Relaxed structures from a DFT study of these cases, among others:
- the reaction AlI2* + F* + HI(g) → AlI3* + HF(g) at a top Al atom (originally bonded to 3 F and 3 O) on fluorinated α-Al2O3(0001), with 10.2 F per nm²
- the reaction AlI3* → Al vacancy + AlI3(g) at a top Al atom (originally bonded to 3 F and 3 O) on fluorinated α-Al2O3(0001), with 10.2 F per nm²
- the reaction Al* + 3 F* → Al vacancy + AlF3(g) at a top Al atom (originally bonded to 3 F and 3 O) on fluorinated α-Al2O3(0001), with 10.2 F per nm²
- the reaction Al* + 3 F* + 3 HI(g) → Al vacancy + AlI3(g) + 3 HF(g) at a top Al atom (originally bonded to 3 F and 3 O) on fluorinated α-Al2O3(0001), with 10.2 F per nm²
- gaseous AlI3
- the reaction AlI2* + F* + SiI4(g) → AlI3* + SiFI3(g) at a top Al atom (originally bonded to 3 F and 3 O) on fluorinated α-Al2O3(0001), with 10.2 F per nm²
- the reaction Al* + 3 F* + 3 SiI4(g) → Al vacancy + AlI3(g) + 3 SiFI3(g) at a top Al atom (originally bonded to 3 F and 3 O) on fluorinated α-Al2O3(0001), with 10.2 F per nm²
- a top Al atom (originally bonded to 3 F and 3 O) carrying 2 I (the surface has 2 F fewer) on fluorinated α-Al2O3(0001), with 10.2 F per nm²

They can include metastable forms and reference structures, such as a clean host or a free molecule. Learned potentials proposed many of the starting structures, and made any amorphous part.

A slab (Al56F25I3O70), relaxed in r2SCAN+rVV10 with the first 42 atoms held:
154
Lattice="12.5758 0 0 -6.2879 10.891 0 0 0 30" pbc="T T F"
F 8.126 1.446 6.001
F 3.639 3.002 6.001
F -0.848 4.56 6
F 7.23 6.113 6.001
F 2.74 7.672 6
F -1.755 9.225 6
F 6.331 10.783 6
Al 0.031 0.167 7.603
Al 8.114 1.724 7.604
Al 3.624 3.28 7.603
Al -0.867 4.836 7.604
Al 7.217 6.391 7.604
Al 2.726 7.947 7.604
Al -1.766 9.503 7.603
F 8.436 0.029 8.319
F 3.944 1.584 8.319
F -0.547 3.14 8.318
F 7.538 4.697 8.318
F 3.046 6.253 8.318
F -1.445 7.808 8.318
F 6.639 9.364 8.318
O 11.106 0.622 8.385
O 1.325 1.072 8.357
O 6.614 2.178 8.385
O 9.409 2.628 8.357
O 2.123 3.734 8.385
O 4.918 4.184 8.357
O -2.368 5.29 8.385
O 0.427 5.74 8.357
O 5.716 6.846 8.385
O -4.065 7.295 8.357
O 1.225 8.402 8.385
O 4.02 8.852 8.357
O -3.267 9.957 8.384
O -0.472 10.407 8.357
Al 5.508 1.033 9.221
Al 1.017 2.589 9.221
Al 9.102 4.145 9.221
Al 4.61 5.701 9.221
Al 0.118 7.257 9.221
Al -4.372 8.813 9.221
Al 3.712 10.369 9.221
Al 2.672 0.474 9.543
Al 10.746 2.026 9.541
Al 1.765 5.134 9.546
Al -2.728 6.696 9.537
Al 5.362 8.25 9.532
Al 0.865 9.808 9.542
Al 6.252 3.58 9.551
O 6.99 7.895 10.443
O 4.303 0.113 10.47
O 6.817 0.52 10.499
O 9.611 0.907 10.479
O -0.205 1.675 10.47
O 2.322 2.087 10.488
O 5.126 2.453 10.486
O 7.882 3.217 10.474
O 10.409 3.636 10.496
O 0.617 4.012 10.486
O 3.384 4.775 10.463
O 5.916 5.198 10.47
O 8.719 5.565 10.467
O -1.106 6.33 10.476
O 1.418 6.745 10.49
O 4.219 7.124 10.454
O -3.056 8.307 10.474
O -0.268 8.681 10.473
O 2.492 9.446 10.463
O 5.015 9.866 10.478
O -4.748 10.249 10.461
Al 0.026 0.011 11.292
Al 8.084 1.561 11.318
Al 3.607 3.116 11.317
Al -0.901 4.684 11.309
Al 7.197 6.242 11.281
Al 2.714 7.785 11.281
Al -1.783 9.352 11.29
Al 0.89 2.6 11.819
Al 8.934 4.166 11.822
Al 4.485 5.691 11.803
Al -0.011 7.24 11.82
Al -4.475 8.819 11.807
Al 3.598 10.354 11.801
Al 5.374 1.046 11.871
O 11.193 0.5 12.61
O 2.174 3.613 12.647
O 4.696 4.057 12.618
O 7.422 4.811 12.628
O 2.972 6.36 12.637
O 5.763 6.75 12.59
O 8.302 7.166 12.605
O 1.281 8.286 12.617
O 3.793 8.698 12.627
O 6.576 9.483 12.57
O -3.165 9.851 12.597
O 8.404 0.147 12.668
O 1.075 0.99 12.67
O 3.852 1.668 12.684
O 6.705 2.044 12.68
O 9.197 2.522 12.659
O -0.65 3.22 12.732
O -2.319 5.138 12.672
O 0.198 5.57 12.657
O -1.503 7.907 12.658
O -0.662 10.28 12.707
Al 10.752 2.031 13.453
Al 5.463 8.358 13.504
Al 0.969 9.894 13.524
Al 6.296 3.679 13.649
Al 1.855 5.225 13.556
Al -2.675 6.805 13.603
Al 2.653 0.522 13.653
Al 3.575 3.105 13.914
Al -1.028 4.655 13.93
Al 7.076 6.267 13.857
Al 2.594 7.761 13.876
Al -1.882 9.329 13.879
Al 6.287 10.853 13.917
Al 8.056 1.629 13.964
F 8.673 5.712 14.615
O 5.066 9.746 14.607
F 7.011 0.395 14.723
F 5.111 2.752 14.731
O 5.987 5.162 14.744
O 1.465 6.636 14.711
O 6.78 7.791 14.696
O -2.997 8.228 14.729
O -4.779 10.441 14.746
F -2.217 10.823 14.729
O 2.46 2.003 14.792
O 7.709 3.171 14.778
F 0.565 4.099 14.824
O 3.171 4.646 14.751
O -1.311 6.179 14.779
F 4.125 7.239 14.822
F -0.333 8.822 14.826
O 2.251 9.28 14.755
O 9.651 1.082 14.871
O -0.47 1.554 14.916
O 10.468 3.514 15.028
Al -4.537 8.813 15.438
Al 3.581 10.212 15.354
Al 0.982 2.445 15.482
Al 4.467 5.551 15.503
Al -0.023 7.116 15.498
Al 8.828 4.168 15.708
Al 10.704 1.987 16.155
F 8.863 5.302 16.922
F 4.391 5.734 17.129
F 0.036 7.311 17.12
F -4.562 8.874 17.084
I 4.489 10.229 17.704
I 8.821 2.455 17.879
I 0.277 2.861 17.85

A slab (Al56F25I3O70), relaxed in r2SCAN+rVV10 with the first 42 atoms held:
154
Lattice="12.5758 0 0 -6.2879 10.891 0 0 0 30" pbc="T T F"
F 8.126 1.446 6.001
F 3.639 3.002 6.001
F -0.848 4.56 6
F 7.23 6.113 6.001
F 2.74 7.672 6
F -1.755 9.225 6
F 6.331 10.783 6
Al 0.031 0.167 7.603
Al 8.114 1.724 7.604
Al 3.624 3.28 7.603
Al -0.867 4.836 7.604
Al 7.217 6.391 7.604
Al 2.726 7.947 7.604
Al -1.766 9.503 7.603
F 8.436 0.029 8.319
F 3.944 1.584 8.319
F -0.547 3.14 8.318
F 7.538 4.697 8.318
F 3.046 6.253 8.318
F -1.445 7.808 8.318
F 6.639 9.364 8.318
O 11.106 0.622 8.385
O 1.325 1.072 8.357
O 6.614 2.178 8.385
O 9.409 2.628 8.357
O 2.123 3.734 8.385
O 4.918 4.184 8.357
O -2.368 5.29 8.385
O 0.427 5.74 8.357
O 5.716 6.846 8.385
O -4.065 7.295 8.357
O 1.225 8.402 8.385
O 4.02 8.852 8.357
O -3.267 9.957 8.384
O -0.472 10.407 8.357
Al 5.508 1.033 9.221
Al 1.017 2.589 9.221
Al 9.102 4.145 9.221
Al 4.61 5.701 9.221
Al 0.118 7.257 9.221
Al -4.372 8.813 9.221
Al 3.712 10.369 9.221
Al 2.672 0.474 9.542
Al 10.746 2.027 9.541
Al 1.765 5.134 9.546
Al -2.728 6.696 9.537
Al 5.363 8.25 9.532
Al 0.865 9.808 9.542
Al 6.252 3.58 9.551
O 6.991 7.895 10.443
O 4.303 0.114 10.47
O 6.817 0.52 10.498
O 9.611 0.907 10.479
O -0.205 1.675 10.47
O 2.322 2.087 10.488
O 5.126 2.453 10.485
O 7.882 3.217 10.474
O 10.409 3.636 10.496
O 0.616 4.012 10.487
O 3.384 4.775 10.463
O 5.916 5.198 10.47
O 8.719 5.565 10.467
O -1.106 6.331 10.476
O 1.418 6.745 10.49
O 4.219 7.124 10.454
O -3.056 8.307 10.474
O -0.268 8.681 10.473
O 2.492 9.446 10.463
O 5.015 9.866 10.477
O -4.748 10.249 10.461
Al 0.026 0.011 11.292
Al 8.083 1.561 11.318
Al 3.607 3.116 11.316
Al -0.901 4.685 11.311
Al 7.197 6.242 11.282
Al 2.714 7.785 11.28
Al -1.782 9.352 11.29
Al 0.889 2.6 11.819
Al 8.935 4.166 11.823
Al 4.485 5.691 11.803
Al -0.011 7.24 11.82
Al -4.475 8.819 11.807
Al 3.598 10.353 11.8
Al 5.374 1.046 11.87
O 11.193 0.498 12.608
O 2.173 3.614 12.646
O 4.695 4.057 12.618
O 7.423 4.811 12.629
O 2.973 6.36 12.636
O 5.764 6.75 12.591
O 8.303 7.166 12.605
O 1.281 8.286 12.616
O 3.793 8.698 12.627
O 6.576 9.482 12.571
O -3.165 9.851 12.597
O 8.404 0.148 12.668
O 1.074 0.99 12.67
O 3.852 1.668 12.682
O 6.705 2.044 12.679
O 9.197 2.523 12.66
O -0.652 3.22 12.735
O -2.317 5.139 12.671
O 0.198 5.571 12.658
O -1.502 7.907 12.658
O -0.661 10.281 12.706
Al 10.752 2.026 13.448
Al 5.463 8.358 13.506
Al 0.969 9.894 13.524
Al 6.295 3.678 13.648
Al 1.855 5.226 13.556
Al -2.674 6.806 13.602
Al 2.653 0.523 13.652
Al 3.574 3.106 13.912
Al -1.031 4.656 13.935
Al 7.077 6.266 13.859
Al 2.595 7.762 13.876
Al -1.882 9.331 13.878
Al 6.287 10.852 13.917
Al 8.056 1.627 13.963
F 8.681 5.711 14.61
O 5.067 9.748 14.608
F 7.011 0.394 14.722
F 5.109 2.752 14.73
O 5.987 5.161 14.743
O 1.466 6.637 14.711
O 6.781 7.791 14.697
O -2.996 8.229 14.729
O -4.779 10.443 14.747
F -2.217 10.825 14.728
O 2.46 2.003 14.789
O 7.704 3.165 14.781
F 0.563 4.099 14.83
O 3.171 4.647 14.75
O -1.31 6.182 14.781
F 4.127 7.24 14.82
F -0.332 8.824 14.825
O 2.252 9.281 14.753
O 9.652 1.084 14.873
O -0.473 1.558 14.914
O 10.461 3.528 15.042
Al -4.536 8.814 15.439
Al 3.581 10.212 15.358
Al 0.983 2.443 15.481
Al 4.468 5.551 15.504
Al -0.021 7.119 15.497
Al 8.807 4.171 15.715
Al 10.704 1.999 16.15
F 8.72 5.309 16.923
F 4.388 5.733 17.129
F 0.035 7.314 17.119
F -4.556 8.871 17.085
I 4.465 10.199 17.711
I 8.856 2.471 17.896
I 0.292 2.845 17.852
